Relaxed crystal structures

SnO2 (I4/m), relaxed in r2SCAN+rVV10:
{"group": "I4/m", "cell": {"a": 10.613, "c": 3.186}, "sites": [["Sn", "8h", 0.3497, 0.1664, 0], ["O", "8h", 0.1562, 0.2086, 0], ["O", "8h", 0.5415, 0.1596, 0]]}

Li2Sn3O7 (C2/m), relaxed in r2SCAN+rVV10:
{"group": "C2/m", "cell": {"a": 10.177, "b": 3.122, "c": 8.904, "beta": 90.67}, "sites": [["Sn", "2a", 0, 0, 0], ["Sn", "4i", 0.5909, 0, 0.2983], ["Li", "4i", 0.857, 0, 0.4168], ["O", "4i", 0.6221, 0, 0.0653], ["O", "4i", 0.9623, 0, 0.2305], ["O", "4i", 0.2096, 0, 0.3621], ["O", "2d", 0, 0.5, 0.5]]}

Na2Sn3O7 (C2/m), relaxed in r2SCAN+rVV10:
{"group": "C2/m", "cell": {"a": 11.875, "b": 3.139, "c": 9.047, "beta": 96.65}, "sites": [["Sn", "2a", 0, 0, 0], ["Sn", "4i", 0.5709, 0, 0.3077], ["Na", "4i", 0.8328, 0, 0.3804], ["O", "4i", 0.6034, 0, 0.0814], ["O", "4i", 0.9617, 0, 0.22], ["O", "4i", 0.1791, 0, 0.3645], ["O", "2d", 0, 0.5, 0.5]]}

MgSn2O5 (Cm), relaxed in r2SCAN+rVV10:
{"group": "Cm", "cell": {"a": 10.385, "b": 3.108, "c": 7.794, "beta": 125.34}, "sites": [["Sn", "2a", 0.01, 0, 0.014], ["Sn", "2a", 0.4177, 0, 0.5929], ["Mg", "2a", 0.5994, 0, 0.41], ["O", "2a", 0.588, 0, 0.9131], ["O", "2a", 0.8293, 0, 0.6816], ["O", "2a", 1.0068, 0, 0.5111], ["O", "2a", 0.4306, 0, 0.0954], ["O", "2a", 0.1922, 0, 0.3344]]}
